Relaxed crystal structures

SmCoC2 (Amm2), relaxed in r2SCAN:
{"group": "Amm2", "cell": {"a": 3.716, "b": 4.489, "c": 6.015}, "sites": [["Sm", "2a", 0, 0, 0], ["Co", "2b", 0.5, 0, 0.386], ["C", "4e", 0.5, 0.1531, 0.6932]]}

CaCoSi (P4/nmm), relaxed in r2SCAN:
{"group": "P4/nmm", "origin": 1, "cell": {"a": 4.041, "c": 6.696}, "sites": [["Ca", "2c", 0, 0.5, 0.6776], ["Co", "2a", 0, 0, 0], ["Si", "2c", 0, 0.5, 0.1672]]}

SmCoGe2 (Cmcm), relaxed in r2SCAN:
{"group": "Cmcm", "cell": {"a": 4.193, "b": 16.471, "c": 4.171}, "sites": [["Sm", "4c", 0, 0.1091, 0.25], ["Co", "4c", 0, 0.3176, 0.25], ["Ge", "4c", 0, 0.4547, 0.25], ["Ge", "4c", 0, 0.7497, 0.25]]}

LaCoSi2 (Cmcm), relaxed in r2SCAN:
{"group": "Cmcm", "cell": {"a": 4.235, "b": 16.593, "c": 4.086}, "sites": [["La", "4c", 0, 0.1087, 0.25], ["Co", "4c", 0, 0.3188, 0.25], ["Si", "4c", 0, 0.4567, 0.25], ["Si", "4c", 0, 0.7497, 0.25]]}

YCoSi2 (Cmcm), relaxed in r2SCAN:
{"group": "Cmcm", "cell": {"a": 4.024, "b": 16.178, "c": 3.957}, "sites": [["Y", "4c", 0, 0.1085, 0.25], ["Co", "4c", 0, 0.3205, 0.25], ["Si", "4c", 0, 0.4567, 0.25], ["Si", "4c", 0, 0.7501, 0.25]]}

YCoGa (Pnma), relaxed in r2SCAN:
{"group": "Pnma", "cell": {"a": 7.215, "b": 4.419, "c": 6.847}, "sites": [["Y", "4c", 0.0208, 0.25, 0.6954], ["Ga", "4c", 0.1937, 0.25, 0.1042], ["Co", "4c", 0.8447, 0.25, 0.0715]]}

NdCoSi2 (Cmcm), relaxed in r2SCAN:
{"group": "Cmcm", "cell": {"a": 4.153, "b": 16.292, "c": 4.049}, "sites": [["Nd", "4c", 0, 0.1075, 0.25], ["Co", "4c", 0, 0.3181, 0.25], ["Si", "4c", 0, 0.4561, 0.25], ["Si", "4c", 0, 0.75, 0.25]]}
